Relaxed structures: amorphous Si0.7P0.3O1.84N0.2 on GaN

The learned potential PET-MAD made the insulator by melting and quenching. DFT then relaxed each cell, the stacks only partly.

A periodic stack with two interfaces, and hydrogen caps where the channel is cut (Ga120H18N130O80P12Si28), relaxed in r2SCAN:
388
Lattice="9.5674 5.5237 0 -9.5674 5.5237 0 0 0 50.0303" pbc="T T T"
Ga -6.415 5.553 0.004
Ga 1.58 8.315 0.021
Ga -1.622 2.686 0.09
Ga -4.83 2.823 0.062
Ga -3.142 5.556 0.056
Ga 6.477 5.624 0.076
Ga -0.013 11.022 0.087
Ga 1.657 2.79 0.276
N 3.263 1.89 0.585
N -1.509 4.572 0.609
N 1.691 4.644 0.628
N 4.857 4.622 0.558
N -4.78 4.66 0.608
N -3.267 7.404 0.592
N -0.075 7.429 0.578
N 0.054 1.865 0.651
N 7.962 4.614 0.726
N 3.171 7.384 0.662
N -3.267 1.919 0.752
N -7.955 4.617 0.754
Ga 4.796 4.589 2.539
Ga -3.208 7.385 2.543
Ga 0.001 1.835 2.635
Ga -7.967 4.6 2.633
Ga -4.785 4.611 2.583
Ga -1.581 4.601 2.584
Ga 1.609 4.626 2.615
Ga -6.34 7.362 2.579
Ga -0.018 7.389 2.556
Ga 3.185 7.367 2.601
Ga -1.597 10.117 2.629
Ga 6.361 7.37 2.656
N 0 0 3.237
N -4.784 2.762 3.237
N -1.595 2.762 3.237
N 1.595 2.762 3.237
N 4.784 2.762 3.237
N -6.378 5.524 3.237
N -3.189 5.524 3.237
N 0 5.524 3.237
N 3.189 5.524 3.237
N 6.378 5.524 3.237
N -1.595 8.286 3.237
N 1.595 8.286 3.237
Ga 0 0 5.194
Ga -4.784 2.762 5.194
Ga -1.595 2.762 5.194
Ga 1.595 2.762 5.194
Ga 4.784 2.762 5.194
Ga -6.378 5.524 5.194
Ga -3.189 5.524 5.194
Ga 0 5.524 5.194
Ga 3.189 5.524 5.194
Ga 6.378 5.524 5.194
Ga -1.595 8.286 5.194
Ga 1.595 8.286 5.194
N -3.189 1.841 5.835
N 0 1.841 5.835
N 3.189 1.841 5.835
N -7.973 4.603 5.835
N -4.784 4.603 5.835
N -1.595 4.603 5.835
N 1.595 4.603 5.835
N 4.784 4.603 5.835
N 7.973 4.603 5.835
N -3.189 7.365 5.835
N 0 7.365 5.835
N 3.189 7.365 5.835
Ga -3.189 1.841 7.791
Ga 0 1.841 7.791
Ga 3.189 1.841 7.791
Ga -7.973 4.603 7.791
Ga -4.784 4.603 7.791
Ga -1.595 4.603 7.791
Ga 1.595 4.603 7.791
Ga 4.784 4.603 7.791
Ga 7.973 4.603 7.791
Ga -3.189 7.365 7.791
Ga 0 7.365 7.791
Ga 3.189 7.365 7.791
N 0 0 8.432
N -4.784 2.762 8.432
N -1.595 2.762 8.432
N 1.595 2.762 8.432
N 4.784 2.762 8.432
N -6.378 5.524 8.432
N -3.189 5.524 8.432
N 0 5.524 8.432
N 3.189 5.524 8.432
N 6.378 5.524 8.432
N -1.595 8.286 8.432
N 1.595 8.286 8.432
Ga 0 0 10.389
Ga -4.784 2.762 10.389
Ga -1.595 2.762 10.389
Ga 1.595 2.762 10.389
Ga 4.784 2.762 10.389
Ga -6.378 5.524 10.389
Ga -3.189 5.524 10.389
Ga 0 5.524 10.389
Ga 3.189 5.524 10.389
Ga 6.378 5.524 10.389
Ga -1.595 8.286 10.389
Ga 1.595 8.286 10.389
N -3.189 1.841 11.029
N 0 1.841 11.029
N 3.189 1.841 11.029
N -7.973 4.603 11.029
N -4.784 4.603 11.029
N -1.595 4.603 11.029
N 1.595 4.603 11.029
N 4.784 4.603 11.029
N 7.973 4.603 11.029
N -3.189 7.365 11.029
N 0 7.365 11.029
N 3.189 7.365 11.029
H -3.189 1.841 12.049
H 0 1.841 12.049
H 3.189 1.841 12.049
H -7.973 4.603 12.049
H -1.595 4.603 12.049
H 4.784 4.603 12.049
H -3.189 7.365 12.049
H 0 7.365 12.049
H 3.189 7.365 12.049
H -3.189 1.841 16.009
H 0 1.841 16.009
H 3.189 1.841 16.009
H -7.973 4.603 16.009
H -1.595 4.603 16.009
H 4.784 4.603 16.009
H -3.189 7.365 16.009
H 0 7.365 16.009
H 3.189 7.365 16.009
N -3.189 1.841 17.029
N 0 1.841 17.029
N 3.189 1.841 17.029
N -7.973 4.603 17.029
N -4.784 4.603 17.029
N -1.595 4.603 17.029
N 1.595 4.603 17.029
N 4.784 4.603 17.029
N 7.973 4.603 17.029
N -3.189 7.365 17.029
N 0 7.365 17.029
N 3.189 7.365 17.029
Ga 0 0 17.669
Ga -4.784 2.762 17.669
Ga -1.595 2.762 17.669
Ga 1.595 2.762 17.669
Ga 4.784 2.762 17.669
Ga -6.378 5.524 17.669
Ga -3.189 5.524 17.669
Ga 0 5.524 17.669
Ga 3.189 5.524 17.669
Ga 6.378 5.524 17.669
Ga -1.595 8.286 17.669
Ga 1.595 8.286 17.669
N 0 0 19.626
N -4.784 2.762 19.626
N -1.595 2.762 19.626
N 1.595 2.762 19.626
N 4.784 2.762 19.626
N -6.378 5.524 19.626
N -3.189 5.524 19.626
N 0 5.524 19.626
N 3.189 5.524 19.626
N 6.378 5.524 19.626
N -1.595 8.286 19.626
N 1.595 8.286 19.626
Ga -3.189 1.841 20.266
Ga 0 1.841 20.266
Ga 3.189 1.841 20.266
Ga -7.973 4.603 20.266
Ga -4.784 4.603 20.266
Ga -1.595 4.603 20.266
Ga 1.595 4.603 20.266
Ga 4.784 4.603 20.266
Ga 7.973 4.603 20.266
Ga -3.189 7.365 20.266
Ga 0 7.365 20.266
Ga 3.189 7.365 20.266
N -3.189 1.841 22.223
N 0 1.841 22.223
N 3.189 1.841 22.223
N -7.973 4.603 22.223
N -4.784 4.603 22.223
N -1.595 4.603 22.223
N 1.595 4.603 22.223
N 4.784 4.603 22.223
N 7.973 4.603 22.223
N -3.189 7.365 22.223
N 0 7.365 22.223
N 3.189 7.365 22.223
Ga 0 0 22.863
Ga -4.784 2.762 22.863
Ga -1.595 2.762 22.863
Ga 1.595 2.762 22.863
Ga 4.784 2.762 22.863
Ga -6.378 5.524 22.863
Ga -3.189 5.524 22.863
Ga 0 5.524 22.863
Ga 3.189 5.524 22.863
Ga 6.378 5.524 22.863
Ga -1.595 8.286 22.863
Ga 1.595 8.286 22.863
N 0 0 24.82
N -4.784 2.762 24.82
N -1.595 2.762 24.82
N 1.595 2.762 24.82
N 4.784 2.762 24.82
N -6.378 5.524 24.82
N -3.189 5.524 24.82
N 0 5.524 24.82
N 3.189 5.524 24.82
N 6.378 5.524 24.82
N -1.595 8.286 24.82
N 1.595 8.286 24.82
Ga 0.015 1.855 25.414
Ga 7.964 4.601 25.43
Ga 6.389 7.354 25.432
Ga 3.186 1.845 25.455
Ga -4.782 4.608 25.458
Ga -1.608 4.603 25.474
Ga 1.585 4.601 25.478
Ga 4.782 4.6 25.458
Ga -3.18 7.358 25.549
Ga 0.009 7.367 25.507
Ga 3.161 7.36 25.48
Ga 1.603 10.096 25.498
N 0.064 1.862 27.317
N 7.954 4.609 27.349
N -4.819 4.568 27.39
N -1.664 4.561 27.408
N 1.548 4.604 27.419
N 4.786 4.577 27.385
N 3.116 7.333 27.419
N 6.414 7.306 27.361
N -6.378 7.355 27.365
N -0.008 7.338 27.474
N 1.581 10.023 27.469
N -3.146 7.336 27.653
Ga 0.006 0.015 27.877
Ga 4.764 8.215 27.901
Ga -1.549 2.666 27.959
Ga -6.418 5.511 28.006
Ga -0.058 5.493 28.044
Ga 3.177 5.507 28.024
Ga 6.361 5.489 27.999
Ga 1.615 2.753 28.075
Ga -4.814 8.264 28.087
Ga -1.48 8.378 28.136
Ga -3.289 5.403 28.211
Ga 1.555 8.179 28.329
O -0.058 0.533 29.629
O 4.863 7.746 29.62
O -0.477 9.161 29.716
O -1.241 2.808 29.803
O 3.277 5.157 29.812
O -0.624 5.441 29.846
O -6.258 5.753 29.758
O 4.455 2.936 29.898
O 1.934 3.017 29.887
O 6.502 5.141 29.857
Si -1.665 4.285 30.131
N -3.3 4.563 30.128
O 1.544 7.584 30.119
P 3.219 3.718 30.404
P 0.045 10.384 30.575
Si -4.359 3.275 30.76
P 6.902 4.665 31.214
Si -6.625 5.154 31.197
O -5.724 3.807 31.406
N -8.245 4.791 31.405
O -2.775 8.662 31.354
O 8.357 5.07 31.613
Si 0.975 7.282 31.592
O -0.658 7.256 31.822
O -3.721 2.348 31.963
N 3.271 3.839 31.988
O 1.53 5.754 31.963
O 6.039 5.251 32.327
O -5.903 6.14 32.303
Si -2.098 7.589 32.432
O -3.159 6.378 32.501
P 2.714 5.094 32.707
Si 5.383 6.646 32.88
O 1.498 8.097 32.914
O 3.78 6.249 32.969
Si -4.586 6.032 33.207
O -4.428 4.571 33.944
O -2.083 8.31 33.876
O 2.204 4.731 34.15
O 0.127 3.176 34.249
O -0.085 5.832 34.163
O 5.978 6.894 34.338
O -4.785 7.134 34.408
Si 1.438 8.684 34.396
P 0.694 4.414 34.736
O -6.833 4.003 34.755
O 0.049 9.429 34.806
Si -5.308 4.143 35.248
Si -1.35 8.738 35.244
O 1.461 7.4 35.462
P 0.261 6.415 35.62
O 2.621 1.825 35.801
P -5.554 6.954 35.764
Si 5.499 6.902 35.885
O -4.823 2.81 36.038
O -0.936 7.317 36.066
O 4.805 5.404 36.151
O -5.227 5.466 36.2
O -2.3 9.581 36.204
N 0.66 5.027 36.258
O -4.598 7.791 36.707
Si 6.163 4.947 37.014
O 6.669 6.527 36.994
O 5.718 4.044 38.329
Si -4.577 8.132 38.287
O -6.177 5.187 38.743
O 3.516 2.297 39.025
O -4.039 6.757 39.109
P -5.569 6.323 39.416
O 7.788 6.111 39.761
O -5.711 6.123 40.981
P 7.773 6.441 41.184
O -8.247 4.982 41.548
O -0.322 1.556 41.757
N -2.972 1.727 41.817
Si -6.66 5.086 41.823
O 3.406 9.051 42.008
O 8.179 5.036 42.097
Si 0.091 0.112 42.393
N -6.66 5.877 43.347
Si -3.064 2.054 43.414
Si 3.559 8.239 43.413
O 0.47 4.427 43.75
O 3.033 6.723 43.823
O -4.476 2.806 43.851
P -0.969 4.248 43.881
O -1.725 5.649 43.919
N -1.813 3.015 44.084
N -9.055 5.441 44.139
O -4.203 6.473 44.088
O 6.486 6.112 44.23
O 2.462 9.064 44.387
Si -5.725 6.678 44.525
P -7.48 5.036 44.555
Si -2.908 6.125 44.957
O 3.592 2.551 45.241
Si 2.692 6.312 45.366
Si 6.424 5.342 45.605
O -6.498 5.673 45.628
Si -0.299 10.852 45.674
O 1.226 6.783 45.791
O 5.314 4.259 45.943
O -3.253 4.869 45.942
O -2.61 7.432 45.854
N -1.708 9.962 45.94
O 2.838 4.828 45.976
O 3.78 7.253 46.233
O 1.089 10.109 46.227
O -0.646 1.262 46.36
Si 3.888 3.651 46.402
O -0.808 5.308 46.5
N 6.199 6.653 46.761
Si -1.928 8.509 46.871
Si 0.253 6.436 47.02
Si -2.193 4.768 47.158
O -0.535 7.817 47.33
Si -1.866 1.675 47.352
P 4.754 7.069 47.408
O -1.825 3.269 47.708
Si 1.571 10.04 47.834
O 3.91 3.145 47.951
O -4.618 2.83 48.211
O -6.87 5.587 48.269
O -2.688 5.693 48.344
O 4.24 5.953 48.323
O 1.993 8.549 48.277
O -2.636 8.805 48.319
O 0.883 5.815 48.365
O 0.116 10.427 48.421
O -1.811 1.099 48.865
Ga 4.778 2.864 49.678
Ga -1.715 8.368 49.944
Ga 0.079 5.579 50.011
Ga 3.293 5.6 49.974

A periodic stack with two interfaces, and hydrogen caps where the channel is cut (Ga120H18N130O80P12Si28), relaxed in r2SCAN:
388
Lattice="9.5674 5.5237 0 -9.5674 5.5237 0 0 0 48.9226" pbc="T T T"
Ga 1.622 2.737 0.081
Ga 3.114 5.472 0.07
Ga -4.794 8.255 0.105
Ga -1.599 8.308 0.131
Ga 1.621 8.255 0.128
Ga 0.003 11.021 0.117
N 0.032 1.807 0.641
N -3.15 1.928 0.635
N -1.577 4.521 0.575
N -4.733 4.587 0.624
N 1.515 4.577 0.649
N 7.877 4.668 0.616
N -3.172 7.339 0.615
N 0.002 7.331 0.637
N 4.758 4.587 0.655
N -6.369 7.319 0.72
N 3.184 7.323 0.678
N 1.625 10.103 0.663
Ga -1.592 4.584 2.533
Ga -0.004 1.849 2.594
Ga -3.18 1.869 2.571
Ga -7.956 4.606 2.612
Ga -4.773 4.601 2.557
Ga 1.574 4.604 2.59
Ga 4.784 4.603 2.608
Ga 7.95 4.62 2.595
Ga -3.192 7.349 2.591
Ga 0.006 7.345 2.597
Ga -6.381 7.354 2.623
Ga 3.2 7.365 2.609
N 0 0 3.237
N -4.784 2.762 3.237
N -1.595 2.762 3.237
N 1.595 2.762 3.237
N 4.784 2.762 3.237
N -6.378 5.524 3.237
N -3.189 5.524 3.237
N 0 5.524 3.237
N 3.189 5.524 3.237
N 6.378 5.524 3.237
N -1.595 8.286 3.237
N 1.595 8.286 3.237
Ga 0 0 5.194
Ga -4.784 2.762 5.194
Ga -1.595 2.762 5.194
Ga 1.595 2.762 5.194
Ga 4.784 2.762 5.194
Ga -6.378 5.524 5.194
Ga -3.189 5.524 5.194
Ga 0 5.524 5.194
Ga 3.189 5.524 5.194
Ga 6.378 5.524 5.194
Ga -1.595 8.286 5.194
Ga 1.595 8.286 5.194
N -3.189 1.841 5.834
N 0 1.841 5.834
N 3.189 1.841 5.834
N -7.973 4.603 5.834
N -4.784 4.603 5.834
N -1.595 4.603 5.834
N 1.595 4.603 5.834
N 4.784 4.603 5.834
N 7.973 4.603 5.834
N -3.189 7.365 5.834
N 0 7.365 5.834
N 3.189 7.365 5.834
Ga -3.189 1.841 7.792
Ga 0 1.841 7.792
Ga 3.189 1.841 7.792
Ga -7.973 4.603 7.792
Ga -4.784 4.603 7.792
Ga -1.595 4.603 7.792
Ga 1.595 4.603 7.792
Ga 4.784 4.603 7.792
Ga 7.973 4.603 7.792
Ga -3.189 7.365 7.792
Ga 0 7.365 7.792
Ga 3.189 7.365 7.792
N 0 0 8.432
N -4.784 2.762 8.432
N -1.595 2.762 8.432
N 1.595 2.762 8.432
N 4.784 2.762 8.432
N -6.378 5.524 8.432
N -3.189 5.524 8.432
N 0 5.524 8.432
N 3.189 5.524 8.432
N 6.378 5.524 8.432
N -1.595 8.286 8.432
N 1.595 8.286 8.432
Ga 0 0 10.389
Ga -4.784 2.762 10.389
Ga -1.595 2.762 10.389
Ga 1.595 2.762 10.389
Ga 4.784 2.762 10.389
Ga -6.378 5.524 10.389
Ga -3.189 5.524 10.389
Ga 0 5.524 10.389
Ga 3.189 5.524 10.389
Ga 6.378 5.524 10.389
Ga -1.595 8.286 10.389
Ga 1.595 8.286 10.389
N -3.189 1.841 11.029
N 0 1.841 11.029
N 3.189 1.841 11.029
N -7.973 4.603 11.029
N -4.784 4.603 11.029
N -1.595 4.603 11.029
N 1.595 4.603 11.029
N 4.784 4.603 11.029
N 7.973 4.603 11.029
N -3.189 7.365 11.029
N 0 7.365 11.029
N 3.189 7.365 11.029
H -3.189 1.841 12.049
H 0 1.841 12.049
H 3.189 1.841 12.049
H -7.973 4.603 12.049
H -1.595 4.603 12.049
H 4.784 4.603 12.049
H -3.189 7.365 12.049
H 0 7.365 12.049
H 3.189 7.365 12.049
H -3.189 1.841 16.009
H 0 1.841 16.009
H 3.189 1.841 16.009
H -7.973 4.603 16.009
H -1.595 4.603 16.009
H 4.784 4.603 16.009
H -3.189 7.365 16.009
H 0 7.365 16.009
H 3.189 7.365 16.009
N -3.189 1.841 17.029
N 0 1.841 17.029
N 3.189 1.841 17.029
N -7.973 4.603 17.029
N -4.784 4.603 17.029
N -1.595 4.603 17.029
N 1.595 4.603 17.029
N 4.784 4.603 17.029
N 7.973 4.603 17.029
N -3.189 7.365 17.029
N 0 7.365 17.029
N 3.189 7.365 17.029
Ga 0 0 17.669
Ga -4.784 2.762 17.669
Ga -1.595 2.762 17.669
Ga 1.595 2.762 17.669
Ga 4.784 2.762 17.669
Ga -6.378 5.524 17.669
Ga -3.189 5.524 17.669
Ga 0 5.524 17.669
Ga 3.189 5.524 17.669
Ga 6.378 5.524 17.669
Ga -1.595 8.286 17.669
Ga 1.595 8.286 17.669
N 0 0 19.626
N -4.784 2.762 19.626
N -1.595 2.762 19.626
N 1.595 2.762 19.626
N 4.784 2.762 19.626
N -6.378 5.524 19.626
N -3.189 5.524 19.626
N 0 5.524 19.626
N 3.189 5.524 19.626
N 6.378 5.524 19.626
N -1.595 8.286 19.626
N 1.595 8.286 19.626
Ga -3.189 1.841 20.266
Ga 0 1.841 20.266
Ga 3.189 1.841 20.266
Ga -7.973 4.603 20.266
Ga -4.784 4.603 20.266
Ga -1.595 4.603 20.266
Ga 1.595 4.603 20.266
Ga 4.784 4.603 20.266
Ga 7.973 4.603 20.266
Ga -3.189 7.365 20.266
Ga 0 7.365 20.266
Ga 3.189 7.365 20.266
N -3.189 1.841 22.223
N 0 1.841 22.223
N 3.189 1.841 22.223
N -7.973 4.603 22.223
N -4.784 4.603 22.223
N -1.595 4.603 22.223
N 1.595 4.603 22.223
N 4.784 4.603 22.223
N 7.973 4.603 22.223
N -3.189 7.365 22.223
N 0 7.365 22.223
N 3.189 7.365 22.223
Ga 0 0 22.863
Ga -4.784 2.762 22.863
Ga -1.595 2.762 22.863
Ga 1.595 2.762 22.863
Ga 4.784 2.762 22.863
Ga -6.378 5.524 22.863
Ga -3.189 5.524 22.863
Ga 0 5.524 22.863
Ga 3.189 5.524 22.863
Ga 6.378 5.524 22.863
Ga -1.595 8.286 22.863
Ga 1.595 8.286 22.863
N 0 0 24.82
N -4.784 2.762 24.82
N -1.595 2.762 24.82
N 1.595 2.762 24.82
N 4.784 2.762 24.82
N -6.378 5.524 24.82
N -3.189 5.524 24.82
N 0 5.524 24.82
N 3.189 5.524 24.82
N 6.378 5.524 24.82
N -1.595 8.286 24.82
N 1.595 8.286 24.82
Ga 1.589 4.594 25.449
Ga 4.8 4.603 25.433
Ga -1.592 10.123 25.432
Ga -3.194 1.844 25.493
Ga -0.003 1.829 25.475
Ga 3.186 1.849 25.465
Ga -4.786 4.623 25.493
Ga -1.6 4.603 25.451
Ga -3.196 7.37 25.462
Ga 0.007 7.367 25.495
Ga 3.191 7.379 25.45
Ga 1.6 10.12 25.49
N -1.59 10.092 27.327
N -0.011 1.79 27.427
N 3.169 1.903 27.396
N -1.607 4.609 27.359
N 1.614 4.593 27.429
N 4.816 4.647 27.376
N -3.224 7.403 27.403
N 3.206 7.373 27.417
N 1.631 10.085 27.44
N -4.797 4.678 27.465
N 0.023 7.358 27.491
N 6.344 7.383 27.474
Ga 3.221 5.523 27.838
Ga -1.611 8.273 27.994
Ga 1.548 2.746 28.062
Ga -4.795 2.836 28.078
Ga -1.606 2.768 28.051
Ga 4.76 2.818 28.054
Ga -0.022 5.496 28.067
Ga 6.425 5.514 28.062
Ga -6.421 5.599 28.103
Ga -3.159 5.559 28.057
Ga 0 10.968 28.055
Ga 1.621 8.273 28.159
O -1.52 2.917 29.837
O 4.446 3.272 29.776
O 0.059 5.145 29.822
O 6.771 5.181 29.798
O -2.886 5.827 29.826
O -6.969 6.13 29.768
O -0.142 10.343 29.761
O -5.231 3.274 29.857
O -1.744 8.226 29.945
O 1.066 2.751 30
O 2.023 7.864 29.967
Si -1.536 9.927 30.455
Si -0.349 3.76 30.556
P 3.382 7.92 30.692
Si 2.009 1.641 30.824
N 4.047 6.462 30.867
Si -2.457 6.954 30.86
Si 4.61 3.033 31.364
O -3.723 7.544 31.649
N 3.101 2.484 31.856
O -1.456 6.418 32.023
O 1.263 0.978 32.133
O 3.186 8.59 32.107
N -1.6 9.824 32.089
N -0.566 3.949 32.181
P 4.775 5.989 32.19
N 5.138 4.411 32.294
O 6.286 6.374 32.569
P 6.769 4.798 32.91
P -1.082 5.179 32.956
Si 2.441 1.535 33.136
O 3.987 6.516 33.436
Si 3.086 7.885 33.609
O -2.635 4.857 33.651
O -5.898 6.109 33.709
O 1.597 7.4 33.871
N -0.379 5.647 34.248
O 1.222 10.332 34.306
N 6.856 4.569 34.446
O 2.168 2.162 34.64
Si 0.491 6.829 34.879
O 3.613 8.688 34.859
P -2.939 5.037 35.154
Si -6.115 6.792 35.191
O -0.294 8.382 35.228
O -4.344 4.758 35.496
P 0.751 9.735 35.546
O -4.9 7.806 35.588
Si -1.717 9.517 35.571
O -2.616 6.466 35.713
O -2.018 4.036 35.95
Si -6.016 4.072 36.234
O -0.49 10.439 36.224
O -6.392 5.702 36.343
O 1.125 6.366 36.321
Si -3.595 7.572 36.489
O 1.788 9.211 36.533
O -2.554 8.776 36.728
P -1.706 3.924 37.512
N -5.326 3.402 37.615
Si 0.869 5.621 37.709
O -1.291 2.577 37.832
O -0.7 5.1 37.77
O -4.091 7.134 37.934
O 1.835 4.38 38.075
O -3.001 4.526 38.245
P -4.497 4.052 38.708
O 2.929 2.052 38.858
O 1.046 6.749 38.898
Si -5.148 6.95 39.123
Si 2.27 3.47 39.357
O -5.126 5.332 39.363
O -4.201 3.205 39.995
O 3.428 4.205 40.217
O -1.615 3.269 40.414
O 0.99 3.311 40.355
Si 0.435 6.892 40.357
O -4.553 7.633 40.442
O -0.339 8.392 40.588
O -0.376 5.563 40.71
Si -3.012 2.804 41.051
Si -0.308 3.963 41.054
O 6.395 6.714 41.086
Si 4.412 3.392 41.258
O 5.72 4.375 41.366
O 1.296 7.32 41.753
O 8.062 5.047 42.049
P 6.654 5.446 41.961
P 0.224 8.463 42.067
O -3.036 3.448 42.546
N 3.662 2.916 42.634
O -0.428 3.8 42.664
O 0.904 9.653 42.691
O -0.903 7.876 42.926
O 6.014 5.833 43.335
O -7.446 6.093 43.342
Si 2.99 1.86 43.589
Si -1.754 3.52 43.606
Si -8.452 4.993 44.231
O -1.638 2.097 44.301
O -2.869 9.027 44.324
Si -1.446 8.275 44.439
Si 6.21 4.989 44.728
O -1.901 4.548 44.806
O 0.302 0.702 44.975
O -7.199 4.251 45.041
N -0.147 9.232 45.029
O 3.231 2.117 45.153
O -1.669 6.93 45.209
O 4.758 5.037 45.395
O 3.45 7.371 45.497
Si -1.115 1.285 45.602
O 7.326 5.611 45.711
Si -1.723 5.558 46.08
Si 2.81 8.701 46.148
Si 4.057 6.113 46.375
P -0.054 9.199 46.616
P 3.197 2.021 46.694
O -1.172 2.11 46.987
O -0.379 5.418 46.971
O -3.029 5.475 47.025
O 1.301 8.366 47
O -6.381 6.074 47.098
O 1.915 2.712 47.157
O 4.477 2.715 47.181
O 2.843 5.494 47.199
O -1.237 8.476 47.227
O 0.155 10.573 47.231
O -5.884 3.573 47.42
O 5.198 6.618 47.459
Ga -1.525 2.676 48.759
Ga -3.157 5.469 48.845
Ga -0.044 5.482 48.778
Ga 4.741 8.234 48.783
Ga -6.321 5.455 48.879
Ga 6.22 5.665 48.917
